Relaxed structures: Pnma Mg2SiO4(101) on Pnma SrHfO3(010)

1 cell of Mg2SiO4(101) on 2 of SrHfO3(010), with [010] along [100]; the film is strained by +3.1% and −2.7% in the plane and +0.0% along its normal. The learned potential PET-MAD placed the film on the substrate, for up to three pairs of terminations. DFT then relaxed up to 6 Å on each side of the interface, with the rest of the substrate held and the rest of the film rigid, and the same atoms of each slab alone.

The interface (20 Hf, 40 Mg, 140 O, 20 Si and 20 Sr atoms), relaxed in r2SCAN+rVV10:
240
Lattice="0 5.779 0 -11.5228 0 0 0 0 53.76" pbc="T T F"
O -8.281 2.734 6.619
O -2.52 2.734 6.619
O -6.121 5.622 6.619
O -0.359 5.622 6.619
Sr -8.524 0.218 6.759
Sr -2.763 0.218 6.759
Sr -5.874 3.11 6.763
Sr -0.113 3.11 6.763
O -10.345 1.712 8.381
O -4.584 1.712 8.381
O -9.816 4.602 8.382
O -4.055 4.602 8.382
Hf -11.508 0.022 8.614
Hf -5.747 0.022 8.614
Hf -8.657 2.91 8.615
Hf -2.896 2.91 8.615
O -7.454 1.192 8.902
O -1.693 1.192 8.902
O -6.946 4.08 8.902
O -1.184 4.08 8.902
O -11.136 0.096 10.697
O -5.375 0.096 10.697
Sr -5.78 2.741 10.714
Sr -0.018 2.741 10.714
O -9.026 2.986 10.698
O -3.264 2.986 10.698
Sr -8.621 5.629 10.713
Sr -2.86 5.629 10.713
O -7.384 1.263 12.438
O -1.622 1.263 12.438
O -7.02 4.152 12.438
O -1.258 4.152 12.438
Hf -5.761 0 12.729
Hf 0 0 12.729
Hf -8.642 2.889 12.729
Hf -2.881 2.889 12.729
O -10.264 1.627 13.02
O -4.503 1.627 13.02
O -9.901 4.516 13.02
O -4.139 4.516 13.02
Sr -8.672 0.141 14.765
Sr -2.91 0.141 14.765
O -8.249 2.81 14.765
O -2.488 2.81 14.765
Sr -11.493 3.031 14.765
Sr -5.731 3.031 14.765
O -6.154 5.7 14.765
O -0.393 5.7 14.765
O -10.264 1.627 16.511
O -4.503 1.627 16.511
O -9.901 4.516 16.511
O -4.139 4.516 16.511
Hf -5.761 0 16.802
Hf 0 0 16.802
Hf -8.642 2.889 16.802
Hf -2.881 2.889 16.802
O -7.384 1.263 17.093
O -1.622 1.263 17.093
O -7.02 4.152 17.093
O -1.258 4.152 17.093
O -11.13 0.079 18.839
O -5.369 0.079 18.839
Sr -5.791 2.748 18.839
Sr -0.03 2.748 18.839
O -9.035 2.969 18.839
O -3.273 2.969 18.839
Sr -8.612 5.638 18.839
Sr -2.851 5.638 18.839
O -1.272 4.159 20.524
O -7.396 1.257 20.603
O -1.629 1.262 20.622
O -7.021 4.15 20.61
Hf -11.519 5.766 20.845
Hf -5.759 0.019 20.857
Hf -8.645 2.884 20.931
Hf -2.894 2.915 20.882
O -10.281 1.617 21.146
O -9.909 4.509 21.128
O -4.132 4.545 21.128
O -4.522 1.66 21.151
Sr -2.88 0.193 22.775
Sr -8.656 0.1 22.872
O -2.414 2.877 22.923
Sr -11.459 3.031 22.853
Sr -5.864 3.119 22.912
O -0.382 5.523 22.889
O -6.151 5.67 22.9
O -8.329 2.842 22.994
O -10.22 1.453 24.329
O -4.491 1.728 24.279
O -3.979 4.663 24.531
Hf -5.646 0.134 24.842
O -9.693 4.486 24.786
Hf -0.053 0.012 24.877
Hf -2.948 2.868 24.912
O -1.789 1.095 25.108
O -7.453 1.152 25.175
Hf -8.905 2.662 25.238
O -1.303 4.121 25.351
O -6.741 4.248 25.449
Mg -8.317 5.332 26.196
Mg -2.818 5.48 26.174
O -4.528 0.593 26.644
O -10.561 2.349 26.69
O -11.035 5.541 26.811
O -3.897 3.509 26.917
Mg -6.071 3.631 27.281
O -8.299 3.698 27.422
Mg -0.32 3.751 27.358
O -8.774 0.773 27.614
Si -10.374 1.013 27.617
O -2.045 5.007 27.962
Si -5.056 0.748 28.149
O -1.783 2.457 28.051
Si -2.894 3.615 28.237
O -5.999 2.044 28.448
O -5.994 5.237 28.518
Si -8.957 3.737 28.918
O -10.613 3.798 28.987
O -11.075 0.955 29.071
Mg -1.79 0.828 29.197
Mg -7.608 0.844 29.261
O -3.937 0.81 29.356
O -3.659 3.675 29.682
O -8.618 2.459 29.895
O -8.577 4.995 29.914
Mg -4.948 2.265 30.385
Mg -10.74 2.352 30.428
Mg -4.949 5.133 30.381
Mg -10.656 5.23 30.396
O -1.31 2.13 30.897
O -1.29 5.34 30.861
O -6.298 0.831 30.989
O -6.006 3.721 31.377
Mg -8.092 3.727 31.573
Mg -2.331 3.731 31.554
O -10.809 0.85 31.836
Si -0.946 0.84 31.83
O -10.303 3.753 31.802
O -3.982 2.455 32.282
O -3.968 5.011 32.282
Si -7.008 0.835 32.443
Si -4.935 3.735 32.642
O -7.961 2.115 32.804
O -7.975 5.338 32.802
O -1.135 3.72 33.249
O -1.628 0.833 33.294
Si -10.998 3.73 33.256
Mg -9.618 0.845 33.521
Mg -3.861 0.841 33.496
O -5.941 0.839 33.714
O -5.648 3.726 34.093
O -10.671 2.449 34.221
O -10.65 5.01 34.218
Mg -7.008 2.285 34.689
Mg -1.249 2.285 34.688
Mg -7.01 5.174 34.688
Mg -1.248 5.175 34.689
O -3.347 2.121 35.156
O -3.367 5.34 35.16
O -8.37 0.845 35.284
O -8.076 3.729 35.662
Mg -10.157 3.728 35.881
Mg -4.401 3.726 35.856
Si -3.02 0.84 36.122
O -1.36 0.85 36.128
O -0.867 3.736 36.083
O -6.056 2.455 36.574
O -6.042 5.011 36.574
Si -9.082 0.835 36.735
Si -7.009 3.735 36.934
O -10.035 2.115 37.096
O -10.049 5.338 37.094
O -3.209 3.72 37.541
Si -1.549 3.73 37.547
O -3.702 0.833 37.586
Mg -5.936 0.841 37.788
Mg -0.17 0.845 37.813
O -8.015 0.839 38.006
O -7.722 3.726 38.385
O -1.222 2.449 38.513
O -1.202 5.01 38.51
Mg -9.082 2.285 38.981
Mg -3.323 2.285 38.98
Mg -9.084 5.174 38.98
Mg -3.322 5.175 38.981
O -5.421 2.121 39.447
O -5.441 5.34 39.452
O -10.444 0.845 39.576
O -10.15 3.729 39.954
Mg -6.475 3.726 40.148
Mg -0.708 3.728 40.173
Si -5.094 0.84 40.413
O -3.434 0.85 40.42
O -2.941 3.736 40.375
O -8.13 2.455 40.866
O -8.117 5.011 40.866
Si -11.156 0.835 41.027
Si -9.083 3.735 41.226
O -0.587 2.115 41.388
O -0.601 5.338 41.386
O -5.283 3.72 41.833
Si -3.624 3.73 41.84
O -5.776 0.833 41.878
Mg -8.009 0.841 42.08
Mg -2.227 0.845 42.124
O -10.076 0.827 42.276
O -9.82 3.719 42.644
O -3.271 2.457 42.813
O -3.277 5.017 42.793
Mg -11.123 5.142 43.238
Mg -11.105 2.284 43.276
Mg -5.432 2.337 43.314
Mg -5.367 5.177 43.303
O -7.555 2.06 43.681
O -7.449 5.247 43.724
O -0.895 0.808 43.908
O -0.627 3.712 44.319
Mg -2.764 3.738 44.467
Mg -8.364 3.667 44.61
Si -7.234 0.787 44.65
O -5.569 0.903 44.721
O -4.934 3.797 44.772
O -10.035 2.511 45.127
O -10.073 5.035 45.057
Si -1.538 0.756 45.401
Si -10.999 3.781 45.523
O -2.541 2.076 45.691
O -2.579 5.33 45.677
O -7.983 0.712 46.083
Mg -4.128 0.814 46.115
Mg -9.996 0.856 46.103
O -7.137 3.322 46.246
Si -5.581 3.802 46.329
O -0.429 1.007 46.584
O -11.518 3.848 47.021
O -5.38 5.29 47.017
Mg -6.511 1.367 47.144
O -4.907 2.484 47.125
Mg -1.402 2.654 47.15

The strained slab of Pnma Mg2SiO4(101) alone (40 Mg, 80 O and 20 Si atoms), relaxed in r2SCAN+rVV10:
140
Lattice="0 5.779 0 -11.5228 0 0 0 0 34.56" pbc="T T F"
Mg -9.572 4.286 7.025
O -11.177 5.4 6.979
Mg -3.156 5.55 6.961
O -4.559 0.967 7.086
O -10.696 2.419 7.087
O -4.121 3.902 7.516
Si -10.502 0.932 7.784
O -8.947 0.445 7.878
O -8.088 3.607 8.044
Mg -0.426 3.709 8.001
Mg -6.079 3.752 8.016
O -1.969 2.447 8.43
O -2.012 4.972 8.416
Si -5.074 0.901 8.59
Si -3.014 3.648 8.704
O -6.035 5.409 8.984
O -6.002 2.152 9.058
O -11.143 0.927 9.341
O -10.496 3.809 9.382
Mg -7.704 0.779 9.524
Si -8.83 3.674 9.482
Mg -1.787 0.855 9.648
O -3.923 0.833 9.79
O -3.664 3.703 10.192
O -8.636 2.352 10.403
O -8.514 4.949 10.447
Mg -10.72 2.304 10.816
Mg -10.632 5.244 10.802
Mg -4.966 5.181 10.838
Mg -4.96 2.262 10.881
O -1.285 2.131 11.319
O -1.273 5.347 11.295
O -6.264 0.832 11.463
O -6.004 3.734 11.837
Mg -2.327 3.74 12.003
Mg -8.076 3.725 12.089
O -10.316 3.744 12.229
Si -0.933 0.843 12.275
O -10.796 0.853 12.282
O -3.969 2.459 12.727
O -3.955 5.014 12.728
Si -6.994 0.838 12.888
Si -4.922 3.738 13.088
O -7.948 2.118 13.25
O -7.962 5.342 13.248
O -1.615 0.837 13.74
Si -10.985 3.733 13.701
O -1.122 3.724 13.695
Mg -3.848 0.844 13.942
Mg -9.605 0.848 13.967
O -5.928 0.842 14.16
O -5.635 3.729 14.539
O -10.658 2.452 14.667
O -10.637 5.013 14.664
Mg -6.994 2.288 15.134
Mg -1.236 2.289 15.134
Mg -6.997 5.178 15.134
Mg -1.234 5.178 15.135
O -3.334 2.125 15.601
O -3.354 5.343 15.606
O -8.357 0.849 15.73
O -8.063 3.732 16.108
Mg -10.144 3.731 16.327
Mg -4.387 3.73 16.302
O -0.854 3.74 16.529
Si -3.007 0.843 16.567
O -1.347 0.853 16.574
O -6.043 2.459 17.019
O -6.029 5.014 17.02
Si -9.068 0.838 17.18
Si -6.996 3.738 17.38
O -10.022 2.118 17.542
O -10.036 5.342 17.54
O -3.689 0.837 18.032
O -3.196 3.724 17.987
Si -1.536 3.733 17.993
Mg -5.922 0.844 18.234
Mg -0.156 0.848 18.259
O -8.002 0.842 18.452
O -7.709 3.729 18.831
O -1.209 2.452 18.959
O -1.189 5.013 18.956
Mg -9.069 2.288 19.426
Mg -3.31 2.289 19.426
Mg -9.071 5.178 19.426
Mg -3.308 5.178 19.427
O -5.408 2.125 19.893
O -5.428 5.343 19.898
O -10.431 0.849 20.021
O -10.137 3.732 20.4
Mg -6.461 3.73 20.594
Mg -0.695 3.731 20.619
O -2.928 3.74 20.821
Si -5.081 0.843 20.859
O -3.421 0.853 20.866
O -8.117 2.459 21.311
O -8.103 5.014 21.312
Si -11.143 0.838 21.472
Si -9.07 3.738 21.672
O -0.573 2.118 21.834
O -0.588 5.342 21.832
O -5.763 0.837 22.323
O -5.27 3.724 22.279
Si -3.61 3.733 22.285
Mg -7.996 0.844 22.526
Mg -2.214 0.849 22.57
O -10.063 0.83 22.722
O -9.807 3.722 23.09
O -3.264 5.021 23.239
O -3.258 2.46 23.259
Mg -11.092 2.287 23.721
Mg -11.11 5.145 23.683
Mg -5.354 5.181 23.749
Mg -5.419 2.341 23.76
O -7.542 2.063 24.126
O -7.436 5.251 24.169
O -0.882 0.811 24.354
O -0.614 3.716 24.765
Mg -2.751 3.741 24.913
Si -7.221 0.79 25.096
Mg -8.351 3.67 25.056
O -5.556 0.906 25.167
O -4.92 3.801 25.218
O -10.06 5.038 25.503
O -10.022 2.515 25.572
Si -1.524 0.76 25.846
Si -10.986 3.784 25.969
O -2.528 2.079 26.136
O -2.566 5.333 26.122
O -7.97 0.715 26.529
Mg -9.983 0.859 26.549
Mg -4.115 0.817 26.561
O -7.124 3.325 26.692
Si -5.568 3.806 26.775
O -0.416 1.01 27.03
O -11.505 3.851 27.466
O -5.366 5.294 27.462
Mg -6.498 1.37 27.59
O -4.893 2.487 27.571
Mg -1.389 2.657 27.596

The interface (20 Hf, 40 Mg, 140 O, 20 Si and 20 Sr atoms), relaxed in r2SCAN+rVV10:
240
Lattice="0 5.779 0 -11.5228 0 0 0 0 53.76" pbc="T T F"
O -7.289 1.351 6.577
O -1.528 1.351 6.577
O -7.109 4.239 6.569
O -1.347 4.239 6.569
Hf -5.817 0.008 6.826
Hf -0.056 0.008 6.826
Hf -8.586 2.899 6.826
Hf -2.824 2.899 6.826
O -10.14 1.493 7.007
O -4.378 1.493 7.007
O -10.02 4.384 7.008
O -4.259 4.384 7.008
Sr -8.687 0.076 8.639
Sr -2.925 0.076 8.639
Sr -11.479 2.965 8.636
Sr -5.717 2.965 8.636
O -8.272 2.837 8.765
O -2.511 2.837 8.765
O -6.127 5.722 8.764
O -0.365 5.722 8.764
O -10.284 1.646 10.505
O -4.523 1.646 10.505
O -9.88 4.537 10.509
O -4.118 4.537 10.509
Hf -8.653 2.878 10.811
Hf -2.892 2.878 10.811
Hf -11.515 5.767 10.811
Hf -5.754 5.767 10.811
O -7.384 1.263 11.089
O -1.622 1.263 11.089
O -7.02 4.152 11.089
O -1.258 4.152 11.089
O -11.13 0.079 12.834
O -5.369 0.079 12.834
Sr -5.791 2.748 12.834
Sr -0.03 2.748 12.834
O -9.035 2.969 12.834
O -3.273 2.969 12.834
Sr -8.612 5.638 12.834
Sr -2.851 5.638 12.834
O -7.384 1.263 14.579
O -1.622 1.263 14.579
O -7.02 4.152 14.579
O -1.258 4.152 14.579
Hf -5.761 0 14.871
Hf 0 0 14.871
Hf -8.642 2.889 14.871
Hf -2.881 2.889 14.871
O -10.264 1.627 15.162
O -4.503 1.627 15.162
O -9.901 4.516 15.162
O -4.139 4.516 15.162
Sr -8.672 0.141 16.907
Sr -2.91 0.141 16.907
O -8.249 2.81 16.907
O -2.488 2.81 16.907
Sr -11.493 3.031 16.907
Sr -5.731 3.031 16.907
O -6.154 5.7 16.907
O -0.393 5.7 16.907
O -10.264 1.627 18.652
O -4.503 1.627 18.652
O -9.901 4.516 18.652
O -4.139 4.516 18.652
Hf -5.761 0 18.944
Hf 0 0 18.944
Hf -8.642 2.889 18.944
Hf -2.881 2.889 18.944
O -7.384 1.263 19.235
O -1.622 1.263 19.235
O -7.02 4.152 19.235
O -1.258 4.152 19.235
Sr -5.79 2.726 20.932
Sr -0.011 2.711 20.924
O -11.111 0.09 20.98
O -5.389 0.09 21.001
O -9.029 2.967 20.981
O -3.311 2.967 20.958
Sr -8.62 5.677 21
Sr -2.861 5.656 20.975
O -6.976 4.14 22.646
O -1.234 4.136 22.573
O -1.583 1.284 22.707
O -7.349 1.287 22.801
Hf -2.842 2.922 22.966
Hf -8.634 2.955 23.006
Hf -5.789 5.768 23.064
Hf -0.025 5.752 23.069
O -10.209 1.606 23.313
O -4.447 1.58 23.272
O -4.127 4.514 23.317
O -9.857 4.555 23.354
Sr -5.698 3.015 24.76
Sr -0.017 2.991 24.83
Sr -2.963 0.298 25.007
O -2.413 2.815 24.969
O -8.093 2.865 24.998
O -0.581 5.467 25.012
Sr -8.745 0.477 25.155
O -6.181 5.542 25.179
O -10.743 1.33 26.607
O -4.49 2.11 26.69
Mg -8.308 3.686 26.672
Mg -2.826 3.117 26.773
O -10.355 3.865 26.806
O -3.846 4.971 27.12
Mg -0.075 5.442 27.153
Mg -5.879 5.454 27.246
Si -10.251 2.444 27.647
O -8.008 5.361 27.566
O -8.652 2.259 27.849
O -1.93 0.977 27.866
O -1.648 4.15 28.024
Si -5.031 2.364 28.169
O -6.022 3.645 28.331
Si -2.741 5.393 28.265
O -5.85 1.066 28.697
Si -8.761 5.428 29.008
O -10.422 5.465 28.987
O -11.017 2.495 29.082
Mg -1.588 2.47 29.281
O -3.83 2.563 29.31
Mg -7.48 2.458 29.413
O -3.414 5.412 29.762
O -8.476 4.118 29.979
O -8.432 0.856 30.077
Mg -10.558 3.973 30.41
Mg -4.774 3.979 30.403
Mg -10.523 1.064 30.459
Mg -4.761 1.058 30.454
O -1.15 1.226 30.924
O -1.14 3.784 30.925
O -6.116 2.532 31.048
O -5.832 5.388 31.425
Mg -7.938 5.386 31.645
Mg -2.164 5.389 31.607
O -10.166 5.388 31.847
O -10.642 2.497 31.89
Si -0.779 2.507 31.884
O -3.815 0.891 32.336
O -3.801 4.115 32.336
Si -6.841 2.512 32.497
Si -4.768 5.391 32.696
O -7.794 1.232 32.858
O -7.808 3.787 32.856
O -1.461 2.514 33.348
Si -10.831 5.396 33.309
O -0.968 5.405 33.303
Mg -9.451 2.502 33.575
Mg -3.695 2.506 33.55
O -5.774 2.508 33.768
O -5.481 5.4 34.147
O -10.504 0.898 34.275
O -10.484 4.116 34.272
Mg -6.841 1.062 34.743
Mg -1.082 1.061 34.742
Mg -6.843 3.951 34.742
Mg -1.081 3.951 34.743
O -3.18 1.225 35.209
O -3.2 3.786 35.214
O -8.203 2.501 35.338
O -7.909 5.396 35.716
Mg -9.99 5.398 35.935
Mg -4.234 5.399 35.91
O -0.7 5.389 36.137
Si -2.853 2.507 36.175
O -1.193 2.497 36.182
O -5.889 0.891 36.628
O -5.875 4.115 36.628
Si -8.915 2.512 36.789
Si -6.842 5.391 36.988
O -9.868 1.232 37.15
O -9.882 3.787 37.148
O -3.535 2.514 37.64
O -3.042 5.405 37.595
Si -1.382 5.396 37.602
Mg -5.769 2.506 37.842
Mg -0.003 2.502 37.867
O -7.848 2.508 38.06
O -7.555 5.4 38.439
O -1.055 0.898 38.567
O -1.035 4.116 38.564
Mg -8.915 1.062 39.035
Mg -3.156 1.061 39.034
Mg -8.917 3.951 39.034
Mg -3.155 3.951 39.035
O -5.254 1.225 39.501
O -5.274 3.786 39.506
O -10.277 2.501 39.63
O -9.983 5.396 40.008
Mg -6.308 5.399 40.202
Mg -0.541 5.398 40.227
O -2.774 5.389 40.429
Si -4.927 2.507 40.468
O -3.268 2.497 40.474
O -7.963 0.891 40.919
O -7.95 4.115 40.92
Si -10.989 2.512 41.081
Si -8.916 5.391 41.28
O -0.42 1.232 41.442
O -0.434 3.787 41.44
O -5.609 2.514 41.932
O -5.116 5.405 41.887
Si -3.457 5.396 41.893
Mg -7.843 2.506 42.134
Mg -2.06 2.501 42.178
O -9.909 2.52 42.33
O -9.653 5.407 42.698
O -3.11 4.108 42.847
O -3.104 0.89 42.867
Mg -10.939 1.063 43.33
Mg -10.956 3.984 43.292
Mg -5.265 1.009 43.368
Mg -5.2 3.948 43.357
O -7.388 1.287 43.735
O -7.282 3.878 43.778
O -0.729 2.538 43.962
O -0.461 5.413 44.373
Mg -2.597 5.388 44.521
Si -7.067 2.56 44.704
Mg -8.197 5.459 44.664
O -5.402 2.444 44.775
O -4.766 5.328 44.826
O -9.906 4.09 45.111
O -9.868 0.835 45.181
Si -1.371 2.59 45.454
Si -10.832 5.345 45.577
O -2.374 1.271 45.744
O -2.412 3.796 45.731
O -7.816 2.635 46.137
Mg -9.829 2.491 46.157
Mg -3.961 2.533 46.169
O -6.97 0.025 46.3
Si -5.414 5.323 46.383
O -0.262 2.34 46.638
O -5.213 3.835 47.071
O -11.351 5.278 47.075
Mg -1.235 0.693 47.204
O -4.739 0.863 47.179
Mg -6.344 1.98 47.198
